Relaxed structures from a DFT study of Ge on Ru's site at the coherent twin boundary on (111) in Ru (Fm-3m)

They can include metastable forms and reference structures, such as a clean host or a free molecule. Learned potentials proposed many of the starting structures, and made any amorphous part.

A guest at one site (GeRu191), relaxed in r2SCAN:
192
Lattice="8.0305 -4.6364 0 0 9.2729 0 0 0 34.8831" pbc="T T T"
Ru 4.014 -2.316 0.037
Ru 6.695 -2.318 0.037
Ru 0 0 0.042
Ru 2.677 -0.001 0.036
Ru 5.354 0 0.042
Ru 1.338 2.319 0.036
Ru 4.016 2.319 0.036
Ru 6.69 2.318 0.037
Ru 0.001 4.634 0.037
Ru 2.677 4.636 0.042
Ru 5.352 4.634 0.037
Ru 1.34 6.957 0.037
Ru 5.354 -3.091 2.238
Ru 8.027 -3.091 2.225
Ru 4.017 -0.776 2.225
Ru 6.685 -0.768 2.222
Ru 2.677 1.545 2.227
Ru 5.357 1.546 2.225
Ru 1.336 3.867 2.225
Ru 4.017 3.867 2.225
Ru 6.7 3.868 2.222
Ru 0 6.182 2.238
Ru 2.677 6.173 2.222
Ru 1.337 8.497 2.225
Ru 5.36 -1.552 4.388
Ru 2.677 -1.533 4.426
Ru 1.346 0.777 4.394
Ru 4.007 0.777 4.394
Ru 6.701 0.771 4.388
Ru 0.011 3.085 4.426
Ru 2.677 3.082 4.394
Ru 5.343 3.085 4.426
Ru 8.025 3.084 4.388
Ru 1.336 5.418 4.388
Ru 4.018 5.418 4.388
Ru 6.683 5.407 4.388
Ru 6.696 -2.313 6.625
Ru 0.001 0.001 6.622
Ru 2.677 -0.04 6.562
Ru 5.353 0.001 6.622
Ru 8.028 -0.006 6.625
Ru 1.304 2.338 6.562
Ru 4.05 2.338 6.562
Ru 6.688 2.323 6.625
Ru 2.677 4.635 6.622
Ru 5.356 4.63 6.625
Ru 1.345 6.956 6.625
Ru 4.009 6.956 6.625
Ru 5.354 -3.091 8.762
Ru 8.026 -3.103 8.762
Ru 4.028 -0.77 8.762
Ru 6.693 -0.773 8.762
Ge 2.677 1.545 8.762
Ru 5.358 1.533 8.762
Ru 1.347 3.873 8.762
Ru 4.007 3.873 8.762
Ru 6.691 3.863 8.762
Ru 0 6.182 8.762
Ru 2.677 6.183 8.762
Ru 1.326 8.503 8.762
Ru 6.696 -2.313 10.898
Ru 0.001 0.001 10.902
Ru 5.353 0.001 10.902
Ru 8.028 -0.006 10.898
Ru 6.688 2.323 10.898
Ru 2.677 4.635 10.902
Ru 5.356 4.63 10.898
Ru 1.345 6.956 10.898
Ru 4.009 6.956 10.898
Ru 2.677 -0.04 10.961
Ru 1.304 2.338 10.961
Ru 4.05 2.338 10.961
Ru 5.36 -1.552 13.135
Ru 2.677 -1.533 13.098
Ru 1.346 0.777 13.129
Ru 4.007 0.777 13.129
Ru 6.701 0.771 13.135
Ru 0.011 3.085 13.098
Ru 2.677 3.082 13.129
Ru 5.343 3.085 13.098
Ru 8.025 3.084 13.135
Ru 1.336 5.418 13.135
Ru 4.018 5.418 13.135
Ru 6.683 5.407 13.135
Ru 5.354 -3.091 15.285
Ru 8.027 -3.091 15.299
Ru 4.017 -0.776 15.299
Ru 6.685 -0.768 15.302
Ru 2.677 1.545 15.296
Ru 5.357 1.546 15.299
Ru 1.336 3.867 15.299
Ru 4.017 3.867 15.299
Ru 6.7 3.868 15.302
Ru 0 6.182 15.285
Ru 2.677 6.173 15.302
Ru 1.337 8.497 15.299
Ru 4.014 -2.316 17.486
Ru 6.695 -2.318 17.486
Ru 0 0 17.482
Ru 2.677 -0.001 17.487
Ru 5.354 0 17.482
Ru 1.338 2.319 17.487
Ru 4.016 2.319 17.487
Ru 6.69 2.318 17.486
Ru 0.001 4.634 17.486
Ru 2.677 4.636 17.482
Ru 5.352 4.634 17.486
Ru 1.34 6.957 17.486
Ru 6.692 -3.863 19.677
Ru 2.677 -1.546 19.674
Ru 5.354 -1.546 19.677
Ru 1.338 0.773 19.673
Ru 4.016 0.773 19.673
Ru 6.692 0.773 19.677
Ru -0.001 3.091 19.674
Ru 2.677 3.091 19.673
Ru 5.354 3.091 19.674
Ru 1.338 5.409 19.677
Ru 4.016 5.409 19.677
Ru 0 7.727 19.677
Ru 5.354 -3.091 21.84
Ru 1.339 -0.772 21.841
Ru 4.015 -0.772 21.841
Ru 6.692 -0.772 21.841
Ru 0.001 1.546 21.841
Ru 2.677 1.545 21.848
Ru 5.353 1.546 21.841
Ru 1.338 3.863 21.841
Ru 4.015 3.863 21.841
Ru 6.693 3.864 21.841
Ru 0 6.182 21.84
Ru 2.677 6.181 21.841
Ru 4.016 -2.319 24.066
Ru 6.691 -2.319 24.066
Ru 0 0 24.066
Ru 2.677 0.001 24.065
Ru 5.354 0 24.066
Ru 1.339 2.318 24.065
Ru 4.014 2.318 24.065
Ru 6.693 2.318 24.066
Ru 0 4.637 24.066
Ru 2.677 4.637 24.066
Ru 5.354 4.637 24.066
Ru 1.338 6.954 24.066
Ru 6.693 -3.864 26.203
Ru 2.677 -1.546 26.203
Ru 5.353 -1.545 26.203
Ru 1.338 0.773 26.203
Ru 4.015 0.773 26.203
Ru 6.692 0.773 26.203
Ru 0 3.091 26.203
Ru 2.677 3.091 26.203
Ru 5.354 3.091 26.203
Ru 1.339 5.409 26.203
Ru 4.015 5.409 26.203
Ru 0 7.728 26.203
Ru 4.016 -2.319 28.34
Ru 6.691 -2.319 28.34
Ru 0 0 28.34
Ru 2.677 0.001 28.341
Ru 5.354 0 28.34
Ru 1.339 2.318 28.341
Ru 4.014 2.318 28.341
Ru 6.693 2.318 28.34
Ru 0 4.637 28.34
Ru 2.677 4.637 28.34
Ru 5.354 4.637 28.34
Ru 1.338 6.954 28.34
Ru 5.354 -3.091 30.566
Ru 1.339 -0.772 30.565
Ru 4.015 -0.772 30.565
Ru 6.692 -0.772 30.566
Ru 0.001 1.546 30.565
Ru 2.677 1.545 30.559
Ru 5.353 1.546 30.565
Ru 1.338 3.863 30.565
Ru 4.015 3.863 30.565
Ru 6.693 3.864 30.566
Ru 0 6.182 30.566
Ru 2.677 6.181 30.566
Ru 6.692 -3.863 32.729
Ru 2.677 -1.546 32.733
Ru 5.354 -1.546 32.729
Ru 1.338 0.773 32.733
Ru 4.016 0.773 32.733
Ru 6.692 0.773 32.729
Ru -0.001 3.091 32.733
Ru 2.677 3.091 32.733
Ru 5.354 3.091 32.733
Ru 1.338 5.409 32.729
Ru 4.016 5.409 32.729
Ru 0 7.727 32.729

A guest at one site (GeRu191), relaxed in r2SCAN:
192
Lattice="8.0305 -4.6364 0 0 9.2729 0 0 0 34.8831" pbc="T T T"
Ru 4.012 -2.316 0.034
Ru 6.692 -2.315 0.037
Ru 0 0 0.038
Ru 2.679 -0.001 0.037
Ru 5.354 0 0.048
Ru 1.339 2.321 0.037
Ru 4.018 2.32 0.034
Ru 6.69 2.317 0.037
Ru 0 4.633 0.034
Ru 2.677 4.636 0.048
Ru 5.351 4.635 0.037
Ru 1.341 6.953 0.037
Ru 1.334 -0.77 2.226
Ru 4.02 -0.771 2.224
Ru 6.688 -0.769 2.224
Ru 0 1.541 2.226
Ru 5.353 1.54 2.224
Ru 1.342 3.867 2.224
Ru 4.01 3.865 2.224
Ru 6.696 3.866 2.226
Ru 2.678 6.177 2.224
Ru 5.359 -3.094 2.25
Ru 2.671 1.542 2.25
Ru 0 6.188 2.25
Ru 6.669 -3.851 4.37
Ru 5.354 -1.554 4.397
Ru 2.67 -1.542 4.405
Ru 1.361 0.786 4.37
Ru 4.008 0.777 4.397
Ru 6.699 0.777 4.397
Ru 0 3.083 4.405
Ru 2.676 3.082 4.397
Ru 5.36 3.095 4.405
Ru 1.331 5.414 4.397
Ru 4.023 5.413 4.397
Ru 0 7.701 4.37
Ru 4.013 -2.317 6.63
Ru 6.673 -2.273 6.617
Ge 0 0 6.552
Ru 2.725 -0.006 6.617
Ru 5.354 0 6.631
Ru 4.017 2.319 6.63
Ru 6.663 2.28 6.617
Ru 1.357 2.363 6.617
Ru 0 4.634 6.63
Ru 2.677 4.636 6.631
Ru 5.305 4.63 6.617
Ru 1.368 6.916 6.617
Ru 5.357 -3.093 8.759
Ru 1.33 -0.768 8.776
Ru 4.016 -0.773 8.769
Ru 6.692 -0.772 8.769
Ru 0 1.535 8.776
Ru 2.673 1.543 8.759
Ru 5.353 1.545 8.769
Ru 1.338 3.865 8.769
Ru 4.015 3.863 8.769
Ru 6.701 3.869 8.776
Ru 0 6.186 8.759
Ru 2.678 6.182 8.769
Ru 4.016 -2.319 10.892
Ru 6.707 -2.306 10.908
Ru 0 0 10.9
Ru 2.68 -0.019 10.908
Ru 5.354 0 10.905
Ru 1.324 2.331 10.908
Ru 4.014 2.318 10.892
Ru 6.674 2.325 10.908
Ru 0 4.637 10.892
Ru 2.677 4.636 10.905
Ru 5.35 4.618 10.908
Ru 1.357 6.961 10.908
Ru 6.687 -3.861 13.132
Ru 2.674 -1.544 13.122
Ru 5.355 -1.55 13.127
Ru 1.343 0.776 13.132
Ru 4.011 0.774 13.127
Ru 6.695 0.776 13.127
Ru 0 3.088 13.122
Ru 2.675 3.087 13.127
Ru 5.356 3.093 13.122
Ru 1.336 5.413 13.127
Ru 4.02 5.41 13.127
Ru 0 7.722 13.132
Ru 5.353 -3.091 15.294
Ru 1.338 -0.773 15.292
Ru 4.015 -0.772 15.297
Ru 6.691 -0.773 15.297
Ru 0 1.545 15.292
Ru 2.678 1.546 15.294
Ru 5.355 1.545 15.297
Ru 1.339 3.863 15.297
Ru 4.016 3.865 15.297
Ru 6.693 3.864 15.292
Ru 0 6.181 15.294
Ru 2.676 6.182 15.297
Ru 4.016 -2.318 17.484
Ru 6.691 -2.318 17.483
Ru 0 0 17.482
Ru 2.678 0 17.483
Ru 5.354 0 17.484
Ru 1.339 2.319 17.483
Ru 4.015 2.318 17.484
Ru 6.692 2.317 17.483
Ru 0 4.637 17.484
Ru 2.677 4.636 17.484
Ru 5.353 4.637 17.483
Ru 1.339 6.954 17.483
Ru 6.693 -3.864 19.675
Ru 2.676 -1.545 19.675
Ru 5.354 -1.546 19.675
Ru 1.338 0.772 19.675
Ru 4.015 0.773 19.675
Ru 6.692 0.773 19.675
Ru 0 3.09 19.675
Ru 2.676 3.091 19.675
Ru 5.354 3.091 19.675
Ru 1.338 5.41 19.675
Ru 4.016 5.409 19.675
Ru 0 7.728 19.675
Ru 5.354 -3.091 21.84
Ru 1.339 -0.773 21.84
Ru 4.015 -0.773 21.84
Ru 6.692 -0.773 21.84
Ru 0 1.547 21.84
Ru 2.676 1.545 21.84
Ru 5.354 1.546 21.84
Ru 1.338 3.864 21.84
Ru 4.015 3.864 21.84
Ru 6.691 3.863 21.84
Ru 0 6.182 21.84
Ru 2.677 6.182 21.84
Ru 4.016 -2.319 24.066
Ru 6.692 -2.319 24.066
Ru 0 0 24.066
Ru 2.677 0.001 24.066
Ru 5.354 0 24.066
Ru 1.339 2.318 24.066
Ru 4.015 2.318 24.066
Ru 6.693 2.318 24.066
Ru 0 4.637 24.066
Ru 2.677 4.636 24.066
Ru 5.354 4.637 24.066
Ru 1.338 6.955 24.066
Ru 6.692 -3.864 26.203
Ru 2.677 -1.545 26.203
Ru 5.354 -1.545 26.203
Ru 1.338 0.773 26.203
Ru 4.016 0.773 26.203
Ru 6.692 0.772 26.203
Ru 0 3.091 26.203
Ru 2.677 3.091 26.203
Ru 5.354 3.091 26.203
Ru 1.339 5.409 26.203
Ru 4.015 5.409 26.203
Ru 0 7.727 26.203
Ru 4.016 -2.318 28.34
Ru 6.692 -2.319 28.339
Ru 0 0 28.338
Ru 2.677 0 28.339
Ru 5.354 0 28.341
Ru 1.339 2.318 28.339
Ru 4.015 2.318 28.34
Ru 6.693 2.318 28.339
Ru 0 4.637 28.34
Ru 2.677 4.636 28.341
Ru 5.354 4.637 28.339
Ru 1.338 6.955 28.339
Ru 5.352 -3.09 30.567
Ru 1.339 -0.773 30.566
Ru 4.015 -0.772 30.565
Ru 6.692 -0.773 30.565
Ru 0 1.546 30.566
Ru 2.678 1.546 30.567
Ru 5.354 1.545 30.565
Ru 1.339 3.864 30.565
Ru 4.015 3.864 30.565
Ru 6.692 3.863 30.566
Ru 0 6.18 30.567
Ru 2.677 6.182 30.565
Ru 6.692 -3.863 32.73
Ru 2.676 -1.545 32.734
Ru 5.354 -1.547 32.73
Ru 1.339 0.773 32.73
Ru 4.014 0.773 32.73
Ru 6.693 0.774 32.73
Ru 0 3.089 32.734
Ru 2.677 3.089 32.73
Ru 5.355 3.092 32.734
Ru 1.337 5.41 32.73
Ru 4.017 5.41 32.73
Ru 0 7.727 32.73

A guest at one site (GeRu191), relaxed in r2SCAN:
192
Lattice="8.0305 -4.6364 0 0 9.2729 0 0 0 34.8831" pbc="T T T"
Ru 0.005 0.003 0.036
Ru 2.672 0.003 0.036
Ru 5.363 0.001 0.032
Ru 8.026 0.007 0.032
Ru 1.338 2.312 0.036
Ru 6.688 2.31 0.032
Ru 2.682 4.644 0.032
Ru 5.345 4.637 0.032
Ru 4.019 6.947 0.032
Ru 6.7 -2.323 0.061
Ru 4.007 2.314 0.061
Ru 1.338 6.964 0.061
Ru 5.36 -3.085 2.229
Ru 8.007 -3.078 2.19
Ru 4.006 -0.767 2.243
Ru 6.69 -0.781 2.229
Ru 2.7 1.559 2.19
Ru 5.347 1.551 2.229
Ru 1.338 3.853 2.243
Ru 4.017 3.855 2.229
Ru 6.702 3.869 2.243
Ru 0.008 6.184 2.229
Ru 2.669 6.184 2.229
Ru 1.338 8.473 2.19
Ru 5.354 -1.546 4.399
Ru 8.009 -1.512 4.401
Ge 1.338 0.773 4.404
Ru 4.055 0.774 4.401
Ru 6.692 0.773 4.391
Ru 2.698 3.125 4.401
Ru 5.353 3.091 4.399
Ru 8.012 3.056 4.401
Ru 1.338 5.41 4.399
Ru 4.015 5.409 4.391
Ru 6.652 5.411 4.401
Ru 2.695 7.692 4.401
Ru 4.015 -2.301 6.627
Ru 6.698 -2.322 6.622
Ru 5.339 -0.008 6.627
Ru 4.009 2.315 6.622
Ru 6.692 2.335 6.627
Ru 0.014 4.628 6.627
Ru 2.662 4.628 6.627
Ru 5.368 4.628 6.627
Ru 1.338 6.962 6.622
Ru 2.706 -0.017 6.654
Ru 1.338 2.352 6.654
Ru 8.001 4.62 6.654
Ru 5.352 -3.09 8.766
Ru 8.029 -3.09 8.767
Ru 4.012 -0.771 8.753
Ru 6.69 -0.772 8.766
Ru 2.678 1.546 8.767
Ru 5.355 1.547 8.766
Ru 1.338 3.86 8.753
Ru 4.017 3.864 8.766
Ru 6.695 3.865 8.753
Ru 0 6.18 8.766
Ru 2.677 6.18 8.766
Ru 1.338 8.499 8.767
Ru 6.693 -2.319 10.895
Ru 0.003 0.002 10.91
Ru 2.674 0.002 10.91
Ru 5.353 0.004 10.901
Ru 8.027 -0.002 10.901
Ru 1.338 2.315 10.91
Ru 4.015 2.318 10.895
Ru 6.696 2.317 10.901
Ru 2.68 4.634 10.901
Ru 5.354 4.64 10.901
Ru 1.338 6.956 10.895
Ru 4.012 6.953 10.901
Ru 2.679 -1.545 13.128
Ru 5.352 -1.544 13.128
Ru 1.338 0.773 13.125
Ru 4.016 0.771 13.128
Ru 6.692 0.773 13.124
Ru 0.001 3.092 13.128
Ru 2.676 3.092 13.128
Ru 5.356 3.092 13.128
Ru 8.029 3.091 13.128
Ru 1.338 5.407 13.128
Ru 4.015 5.409 13.124
Ru 6.691 5.407 13.128
Ru 5.354 -3.091 15.293
Ru 8.029 -3.09 15.294
Ru 4.015 -0.773 15.29
Ru 6.692 -0.773 15.293
Ru 2.678 1.546 15.294
Ru 5.353 1.546 15.293
Ru 1.338 3.863 15.29
Ru 4.015 3.863 15.293
Ru 6.692 3.864 15.29
Ru 0 6.182 15.293
Ru 2.676 6.182 15.293
Ru 1.338 8.499 15.294
Ru 4.015 -2.319 17.483
Ru 6.692 -2.318 17.483
Ru 0.001 0 17.484
Ru 2.676 0 17.484
Ru 5.354 0.001 17.483
Ru 1.338 2.318 17.484
Ru 4.016 2.318 17.483
Ru 6.693 2.318 17.483
Ru -0.001 4.636 17.483
Ru 2.677 4.636 17.483
Ru 5.354 4.637 17.483
Ru 1.338 6.954 17.483
Ru 6.692 -3.864 19.674
Ru 2.677 -1.546 19.674
Ru 5.354 -1.545 19.674
Ru 1.338 0.773 19.674
Ru 4.016 0.772 19.674
Ru 6.692 0.773 19.674
Ru 0 3.092 19.674
Ru 2.677 3.092 19.674
Ru 5.354 3.091 19.674
Ru 1.338 5.409 19.674
Ru 4.015 5.409 19.674
Ru -0.001 7.727 19.674
Ru 5.354 -3.091 21.84
Ru 1.338 -0.773 21.839
Ru 4.015 -0.773 21.839
Ru 6.692 -0.773 21.84
Ru 0 1.545 21.839
Ru 2.677 1.545 21.839
Ru 5.353 1.546 21.84
Ru 1.338 3.864 21.839
Ru 4.015 3.863 21.84
Ru 6.692 3.864 21.839
Ru 0.001 6.182 21.84
Ru 2.676 6.182 21.84
Ru 4.015 -2.318 24.065
Ru 6.692 -2.318 24.065
Ru 0 0 24.065
Ru 2.677 0 24.065
Ru 5.353 0 24.065
Ru 1.338 2.318 24.065
Ru 4.016 2.318 24.065
Ru 6.693 2.318 24.065
Ru 0 4.636 24.065
Ru 2.677 4.636 24.065
Ru 5.354 4.637 24.065
Ru 1.338 6.954 24.065
Ru 6.692 -3.863 26.202
Ru 2.676 -1.546 26.202
Ru 5.354 -1.546 26.202
Ru 1.338 0.773 26.2
Ru 4.015 0.773 26.202
Ru 6.692 0.773 26.202
Ru 0 3.091 26.202
Ru 2.677 3.091 26.202
Ru 5.353 3.091 26.202
Ru 1.338 5.41 26.202
Ru 4.015 5.409 26.202
Ru 0 7.727 26.202
Ru 4.015 -2.318 28.338
Ru 6.691 -2.317 28.341
Ru 2.678 -0.001 28.341
Ru 5.353 0 28.338
Ru 1.338 2.32 28.341
Ru 4.017 2.319 28.341
Ru 6.692 2.319 28.338
Ru 0 4.636 28.338
Ru 2.677 4.636 28.338
Ru 5.354 4.636 28.338
Ru 8.029 4.636 28.341
Ru 1.338 6.953 28.341
Ru 5.355 -3.091 30.564
Ru 1.338 -0.772 30.562
Ru 4.014 -0.772 30.567
Ru 6.693 -0.774 30.564
Ru 0 1.545 30.562
Ru 2.677 1.545 30.562
Ru 5.352 1.546 30.564
Ru 1.338 3.862 30.567
Ru 4.015 3.862 30.564
Ru 6.693 3.864 30.567
Ru 0.001 6.183 30.564
Ru 2.676 6.183 30.564
Ru 2.679 -1.547 32.728
Ru 5.349 -1.543 32.725
Ru 1.338 0.773 32.729
Ru 4.018 0.772 32.728
Ru 6.692 0.773 32.741
Ru 0 3.094 32.728
Ru 2.677 3.094 32.728
Ru 5.359 3.094 32.725
Ru 8.028 3.089 32.728
Ru 1.338 5.404 32.725
Ru 4.015 5.409 32.741
Ru 6.69 5.408 32.728

A guest at one site (GeRu191), relaxed in r2SCAN:
192
Lattice="8.0305 -4.6364 0 0 9.2729 0 0 0 34.8831" pbc="T T T"
Ru 4.008 -2.314 0.038
Ru 6.699 -2.314 0.038
Ru 0.007 0.004 0.046
Ru 2.677 -0.026 0.006
Ru 5.347 0.004 0.046
Ru 1.316 2.331 0.006
Ru 4.038 2.331 0.006
Ru 6.685 2.322 0.038
Ru 0 4.628 0.038
Ru 2.677 4.628 0.046
Ru 5.353 4.628 0.038
Ru 1.345 6.959 0.038
Ru 5.354 -3.091 2.231
Ru 7.99 -3.091 2.231
Ru 4.035 -0.808 2.231
Ru 6.692 -0.772 2.233
Ge 2.677 1.545 2.228
Ru 5.394 1.546 2.231
Ru 1.318 3.899 2.231
Ru 4.035 3.899 2.231
Ru 6.693 3.864 2.233
Ru 0 6.182 2.231
Ru 2.677 6.181 2.233
Ru 1.318 8.465 2.231
Ru 2.677 -1.538 4.389
Ru 5.355 -1.537 4.401
Ru 1.317 0.76 4.44
Ru 4.036 0.76 4.44
Ru 6.686 0.768 4.401
Ru 0.007 3.087 4.389
Ru 2.677 3.115 4.44
Ru 5.347 3.087 4.389
Ru 8.03 3.099 4.401
Ru 1.346 5.406 4.401
Ru 4.008 5.406 4.401
Ru 6.699 5.404 4.401
Ru 6.683 -2.321 6.633
Ru 0.01 0.006 6.598
Ru 2.677 0.006 6.628
Ru 5.344 0.006 6.598
Ru 8.028 0.009 6.633
Ru 1.344 2.315 6.628
Ru 4.01 2.315 6.628
Ru 6.701 2.316 6.633
Ru 2.677 4.625 6.598
Ru 5.356 4.646 6.633
Ru 1.332 6.948 6.633
Ru 4.022 6.948 6.633
Ru 5.354 -3.091 8.758
Ru 8.03 -3.093 8.765
Ru 4.018 -0.772 8.765
Ru 6.693 -0.773 8.767
Ru 2.677 1.545 8.765
Ru 5.355 1.543 8.765
Ru 1.34 3.865 8.765
Ru 4.014 3.865 8.765
Ru 6.691 3.863 8.767
Ru 0 6.182 8.758
Ru 2.677 6.183 8.767
Ru 1.336 8.501 8.765
Ru 4.012 -2.315 10.906
Ru 6.697 -2.317 10.906
Ru 2.677 -0.004 10.9
Ru 5.355 -0.001 10.896
Ru 1.335 2.32 10.9
Ru 4.019 2.32 10.9
Ru 6.688 2.319 10.906
Ru 0.001 4.632 10.906
Ru 2.677 4.638 10.896
Ru 5.352 4.632 10.906
Ru 8.029 4.636 10.896
Ru 1.342 6.958 10.906
Ru 6.691 -3.863 13.127
Ru 2.677 -1.545 13.124
Ru 5.353 -1.547 13.127
Ru 1.34 0.774 13.127
Ru 4.014 0.774 13.127
Ru 6.693 0.774 13.127
Ru 0.001 3.091 13.124
Ru 2.677 3.089 13.127
Ru 5.353 3.091 13.124
Ru 1.337 5.41 13.127
Ru 4.017 5.41 13.127
Ru 0 7.726 13.127
Ru 5.354 -3.091 15.291
Ru 1.338 -0.772 15.293
Ru 4.016 -0.772 15.293
Ru 6.692 -0.773 15.294
Ru 0 1.545 15.293
Ru 2.677 1.545 15.289
Ru 5.354 1.545 15.293
Ru 1.339 3.864 15.293
Ru 4.015 3.864 15.293
Ru 6.692 3.864 15.294
Ru 0 6.182 15.291
Ru 2.677 6.182 15.294
Ru 4.015 -2.318 17.483
Ru 6.692 -2.318 17.483
Ru 0 0 17.482
Ru 2.677 0 17.483
Ru 5.354 0 17.482
Ru 1.339 2.318 17.483
Ru 4.015 2.318 17.483
Ru 6.692 2.318 17.483
Ru 0 4.636 17.483
Ru 2.677 4.637 17.482
Ru 5.354 4.636 17.483
Ru 1.338 6.955 17.483
Ru 6.692 -3.864 19.673
Ru 2.677 -1.546 19.674
Ru 5.354 -1.545 19.673
Ru 1.338 0.773 19.673
Ru 4.015 0.773 19.673
Ru 6.692 0.773 19.673
Ru 0 3.091 19.674
Ru 2.677 3.091 19.673
Ru 5.354 3.091 19.674
Ru 1.339 5.409 19.673
Ru 4.015 5.409 19.673
Ru 0 7.728 19.673
Ru 5.354 -3.091 21.84
Ru 1.339 -0.773 21.839
Ru 4.015 -0.773 21.839
Ru 6.692 -0.773 21.839
Ru 0 1.546 21.839
Ru 2.677 1.545 21.84
Ru 5.354 1.546 21.839
Ru 1.338 3.863 21.839
Ru 4.015 3.863 21.839
Ru 6.692 3.864 21.839
Ru 0 6.182 21.84
Ru 2.677 6.182 21.839
Ru 4.016 -2.319 24.064
Ru 6.691 -2.318 24.064
Ru 0.001 0 24.065
Ru 2.677 0 24.064
Ru 5.353 0 24.065
Ru 1.339 2.318 24.064
Ru 4.015 2.318 24.064
Ru 6.693 2.318 24.064
Ru 0 4.637 24.064
Ru 2.677 4.636 24.065
Ru 5.354 4.637 24.064
Ru 1.338 6.954 24.064
Ru 6.693 -3.864 26.201
Ru 2.677 -1.546 26.203
Ru 5.354 -1.545 26.201
Ru 1.338 0.773 26.203
Ru 4.015 0.773 26.203
Ru 6.692 0.773 26.201
Ru -0.001 3.091 26.203
Ru 2.677 3.091 26.203
Ru 5.354 3.091 26.203
Ru 1.339 5.409 26.201
Ru 4.015 5.409 26.201
Ru 0 7.728 26.201
Ru 4.013 -2.316 28.338
Ru 6.695 -2.317 28.338
Ru 0.001 0 28.343
Ru 2.677 -0.002 28.338
Ru 5.353 0 28.343
Ru 1.337 2.319 28.338
Ru 4.017 2.319 28.338
Ru 6.689 2.319 28.338
Ru 0.001 4.634 28.338
Ru 2.677 4.636 28.343
Ru 5.353 4.634 28.338
Ru 1.341 6.957 28.338
Ru 5.354 -3.091 30.573
Ru 8.028 -3.092 30.561
Ru 4.017 -0.774 30.561
Ru 6.688 -0.77 30.56
Ru 2.677 1.545 30.563
Ru 5.356 1.544 30.561
Ru 1.338 3.866 30.561
Ru 4.015 3.866 30.561
Ru 6.696 3.866 30.56
Ru 0 6.182 30.573
Ru 2.677 6.177 30.56
Ru 1.336 8.499 30.561
Ru 5.356 -1.552 32.726
Ru 1.343 0.776 32.728
Ru 4.01 0.776 32.728
Ru 6.699 0.774 32.726
Ru 2.677 3.085 32.728
Ru 8.028 3.085 32.726
Ru 1.334 5.415 32.726
Ru 4.02 5.415 32.726
Ru 6.685 5.41 32.726
Ru 2.677 -1.534 32.755
Ru 0.01 3.085 32.755
Ru 5.344 3.085 32.755
